Relaxed crystal structures

Hg3MnS2F6 (P-3m1), relaxed in r2SCAN+U+rVV10:
{"group": "P-3m1", "cell": {"a": 7.409, "c": 4.459}, "sites": [["Hg", "3e", 0.5, 0, 0], ["Mn", "1b", 0, 0, 0.5], ["S", "2d", "1/3", "2/3", 0.2255], ["F", "6i", 0.1168, 0.8832, 0.2721]]}

MnF2 (Fm-3m), relaxed in HSE06+D3:
{"group": "Fm-3m", "cell": {"a": 5.145}, "sites": [["Mn", "4a", 0, 0, 0], ["F", "8c", 0.25, 0.25, 0.25]]}

MnF2 (P42/mnm), relaxed in HSE06+D3:
{"group": "P4_2/mnm", "cell": {"a": 4.856, "c": 3.296}, "sites": [["Mn", "2a", 0, 0, 0], ["F", "4f", 0.3042, 0.3042, 0]]}

MgMnF4 (P21/c), relaxed in r2SCAN+U+rVV10:
{"group": "P2_1/c", "cell": {"a": 5.65, "b": 4.781, "c": 5.636, "beta": 111.25}, "sites": [["Mn", "2a", 0, 0, 0], ["Mg", "2d", 0.5, 0, 0.5], ["F", "4e", 0.1607, 0.3268, 0.8694], ["F", "4e", 0.3651, 0.7969, 0.1658]]}

MnF2 (I41/amd), relaxed in r2SCAN+U+rVV10:
{"group": "I4_1/amd", "origin": 1, "cell": {"a": 4.102, "c": 10.449}, "sites": [["Mn", "4a", 0, 0, 0], ["F", "8e", 0, 0, 0.2066]]}

ZnMn3F8 (C222), relaxed in r2SCAN+U+rVV10:
{"group": "C222", "cell": {"a": 5.742, "b": 10.259, "c": 5.749}, "sites": [["Zn", "2a", 0, 0, 0], ["Mn", "2c", 0.5, 0, 0.5], ["Mn", "4k", 0.25, 0.25, 0.2469], ["F", "4g", 0, 0.2013, 0], ["F", "4h", 0, 0.7072, 0.5], ["F", "8l", 0.2455, 0.0381, 0.2438]]}

MnF2 (Pnma), relaxed in r2SCAN+U+rVV10:
{"group": "Pbnm", "cell": {"a": 4.564, "b": 10.768, "c": 3.31}, "sites": [["Mn", "4c", 0.0059, 0.8676, 0.25], ["F", "4c", 0.7756, 0.214, 0.25], ["F", "4c", 0.21, 0.0454, 0.25]]}

MnF2 (Pnma), relaxed in r2SCAN+U+rVV10:
{"group": "Pnma", "cell": {"a": 5.581, "b": 3.438, "c": 6.64}, "sites": [["Mn", "4c", 0.2555, 0.25, 0.1021], ["F", "4c", 0.361, 0.25, 0.4176], ["F", "4c", 0.0106, 0.75, 0.3426]]}

MgMnF4 (P2/c), relaxed in r2SCAN+U+rVV10:
{"group": "P2/c", "cell": {"a": 4.766, "b": 5.657, "c": 5.185, "beta": 92.02}, "sites": [["Mn", "2f", 0.5, 0.6738, 0.25], ["Mg", "2e", 0, 0.1551, 0.25], ["F", "4g", 0.2209, 0.103, 0.9344], ["F", "4g", 0.2607, 0.3839, 0.4052]]}

MgMnF4 (Pnc2), relaxed in r2SCAN+U+rVV10:
{"group": "Pnc2", "cell": {"a": 5.228, "b": 4.754, "c": 5.637}, "sites": [["Mn", "2a", 0, 0, 0.165], ["Mg", "2b", 0.5, 0, 0.8338], ["F", "4c", 0.1831, 0.2855, 0.3778], ["F", "4c", 0.3436, 0.7398, 0.5993]]}
